Relaxed structures: P4/nmm LaOBr(001) on P63mc CuI(10-10)

5 cells of LaOBr(001) on 3 of CuI(10-10), with [100] along [1-210]; the film is strained by +1.8% and +0.9% in the plane and −1.7% along its normal. The learned potential PET-MAD placed the film on the substrate, for up to three pairs of terminations. DFT then relaxed up to 6 Å on each side of the interface, with the rest of the substrate held and the rest of the film rigid, and the same atoms of each slab alone.

The interface (30 Br, 30 Cu, 30 I, 30 La and 30 O atoms), relaxed in r2SCAN+rVV10:
150
Lattice="4.2159 0 0 0 20.8918 0 0 0 51.84" pbc="T T F"
I 4.066 4.54 6.617
I 4.066 11.504 6.617
I 4.066 18.468 6.617
I 1.643 1.147 7.879
Cu 1.963 3.825 7.892
Cu 3.689 6.647 7.94
I 1.643 8.111 7.879
Cu 1.963 10.789 7.892
Cu 3.689 13.611 7.94
I 1.643 15.075 7.879
Cu 1.963 17.753 7.892
Cu 3.689 20.575 7.94
Cu 2.182 0.07 10.154
Cu 2.182 7.034 10.154
Cu 2.182 13.998 10.154
I 2.102 4.436 10.402
I 2.102 11.4 10.402
I 2.102 18.364 10.402
I 0 0.901 11.563
Cu 0 3.484 11.563
I 0 7.865 11.563
Cu 0 10.448 11.563
I 0 14.829 11.563
Cu 0 17.412 11.563
Cu 0 0.002 13.997
I 0 4.383 13.997
Cu 0 6.966 13.997
I 0 11.347 13.997
Cu 0 13.93 13.997
I 0 18.311 13.997
I 2.108 0.901 15.214
Cu 2.108 3.484 15.214
I 2.108 7.865 15.214
Cu 2.108 10.448 15.214
I 2.108 14.829 15.214
Cu 2.108 17.412 15.214
Cu 2.108 0.002 17.648
I 2.108 4.383 17.648
Cu 2.108 6.966 17.648
I 2.108 11.347 17.648
Cu 2.108 13.93 17.648
I 2.108 18.311 17.648
I 4.215 0.983 18.702
I 0.001 7.977 18.741
I 4.209 14.869 18.83
Cu 0.004 3.549 19.06
Cu 0.068 10.56 19.082
Cu 0.007 17.452 19.091
Cu 2.126 3.43 20.726
Cu 2.043 17.243 21.044
Cu 4.199 0.318 21.212
Cu 0.119 7.455 21.229
I 0.019 4.765 21.32
Cu 4.08 14.132 21.348
Cu 1.448 9.998 21.381
I 3.685 11.535 21.398
I 4.15 18.64 21.375
I 2.091 1.339 22.206
I 1.973 15.119 22.432
I 2.206 7.925 22.586
Br 4.189 5.094 25.191
Br 4.178 13.374 25.234
Br 4.182 17.648 25.203
Br 4.193 0.871 25.305
Br 0.004 9.379 25.293
La 2.081 15.538 26.749
La 2.084 3.003 26.782
La 2.087 7.195 26.767
La 2.087 11.372 26.817
La 2.083 19.713 26.8
O 4.192 3.014 27.94
O 2.084 5.102 27.93
O 4.195 7.184 27.925
O 4.189 15.542 27.915
O 2.08 17.615 27.938
O 2.083 0.92 27.963
O 2.089 9.265 27.964
O 4.194 11.374 27.992
O 2.081 13.473 27.951
O 4.19 19.707 27.967
La 4.192 0.916 29.12
La 4.193 5.101 29.103
La 4.195 9.272 29.124
La 4.191 13.467 29.121
La 4.19 17.617 29.11
Br 2.085 3.008 30.588
Br 2.085 7.187 30.588
Br 2.085 11.365 30.588
Br 2.085 15.543 30.588
Br 2.085 19.722 30.588
Br 4.192 0.919 32.568
Br 4.192 5.097 32.568
Br 4.192 9.276 32.568
Br 4.192 13.454 32.568
Br 4.192 17.633 32.568
La 2.085 3.008 34.044
La 2.085 7.186 34.044
La 2.085 11.365 34.044
La 2.085 15.543 34.044
La 2.085 19.721 34.044
O 2.084 0.919 35.214
O 4.192 3.008 35.214
O 2.084 5.097 35.214
O 4.192 7.186 35.214
O 2.084 9.275 35.214
O 4.192 11.365 35.214
O 2.084 13.454 35.214
O 4.192 15.543 35.214
O 2.084 17.632 35.214
O 4.192 19.721 35.214
La 4.193 0.919 36.385
La 4.193 5.097 36.385
La 4.193 9.276 36.385
La 4.193 13.454 36.385
La 4.193 17.632 36.385
Br 2.085 3.008 37.86
Br 2.085 7.187 37.86
Br 2.085 11.365 37.86
Br 2.085 15.543 37.86
Br 2.085 19.722 37.86
Br 4.192 0.919 39.84
Br 4.192 5.097 39.84
Br 4.192 9.276 39.84
Br 4.192 13.454 39.84
Br 4.192 17.633 39.84
La 2.085 3.01 41.313
La 2.085 7.189 41.313
La 2.085 11.367 41.313
La 2.085 15.545 41.313
La 2.085 19.724 41.313
O 2.089 0.919 42.49
O 4.2 3.01 42.488
O 2.089 5.097 42.49
O 4.2 7.188 42.488
O 2.089 9.276 42.49
O 4.2 11.366 42.488
O 2.089 13.454 42.49
O 4.2 15.545 42.488
O 2.089 17.633 42.49
O 4.2 19.723 42.488
La 4.197 0.918 43.66
La 4.197 5.097 43.66
La 4.197 9.275 43.66
La 4.197 13.453 43.66
La 4.197 17.632 43.66
Br 2.084 3.011 45.229
Br 2.084 7.189 45.229
Br 2.084 11.368 45.229
Br 2.084 15.546 45.229
Br 2.084 19.724 45.229

The strained slab of P4/nmm LaOBr(001) alone (30 Br, 30 La and 30 O atoms), relaxed in r2SCAN+rVV10:
90
Lattice="4.2159 0 0 0 20.8918 0 0 0 33.6" pbc="T T F"
Br 4.186 0.918 6.785
Br 4.186 5.096 6.785
Br 4.186 9.274 6.785
Br 4.186 13.453 6.785
Br 4.186 17.631 6.785
La 2.082 3.007 8.356
La 2.082 7.185 8.356
La 2.082 11.363 8.356
La 2.082 15.542 8.356
La 2.082 19.72 8.356
O 2.084 0.918 9.527
O 4.192 3.006 9.526
O 2.084 5.096 9.527
O 4.192 7.184 9.526
O 2.084 9.274 9.527
O 4.192 11.363 9.526
O 2.084 13.453 9.527
O 4.192 15.541 9.526
O 2.084 17.631 9.527
O 4.192 19.72 9.526
La 4.191 0.918 10.701
La 4.191 5.096 10.701
La 4.191 9.275 10.701
La 4.191 13.453 10.701
La 4.191 17.631 10.701
Br 2.081 3.006 12.174
Br 2.081 7.184 12.174
Br 2.081 11.363 12.174
Br 2.081 15.541 12.174
Br 2.081 19.719 12.174
Br 4.189 0.917 14.154
Br 4.189 5.095 14.154
Br 4.189 9.273 14.154
Br 4.189 13.452 14.154
Br 4.189 17.63 14.154
La 2.081 3.006 15.63
La 2.081 7.184 15.63
La 2.081 11.362 15.63
La 2.081 15.541 15.63
La 2.081 19.719 15.63
O 2.081 0.916 16.8
O 4.189 3.006 16.8
O 2.081 5.095 16.8
O 4.189 7.184 16.8
O 2.081 9.273 16.8
O 4.189 11.362 16.8
O 2.081 13.451 16.8
O 4.189 15.541 16.8
O 2.081 17.63 16.8
O 4.189 19.719 16.8
La 4.189 0.917 17.971
La 4.189 5.095 17.971
La 4.189 9.273 17.971
La 4.189 13.452 17.971
La 4.189 17.63 17.971
Br 2.081 3.006 19.446
Br 2.081 7.184 19.446
Br 2.081 11.363 19.446
Br 2.081 15.541 19.446
Br 2.081 19.719 19.446
Br 4.189 0.917 21.426
Br 4.189 5.095 21.426
Br 4.189 9.273 21.426
Br 4.189 13.452 21.426
Br 4.189 17.63 21.426
La 2.082 3.008 22.899
La 2.082 7.186 22.899
La 2.082 11.365 22.899
La 2.082 15.543 22.899
La 2.082 19.721 22.899
O 2.086 0.917 24.076
O 4.197 3.007 24.074
O 2.086 5.095 24.076
O 4.197 7.186 24.074
O 2.086 9.273 24.076
O 4.197 11.364 24.074
O 2.086 13.452 24.076
O 4.197 15.542 24.074
O 2.086 17.63 24.076
O 4.197 19.721 24.074
La 4.193 0.916 25.246
La 4.193 5.094 25.246
La 4.193 9.273 25.246
La 4.193 13.451 25.246
La 4.193 17.629 25.246
Br 2.08 3.009 26.815
Br 2.08 7.187 26.815
Br 2.08 11.365 26.815
Br 2.08 15.544 26.815
Br 2.08 19.722 26.815
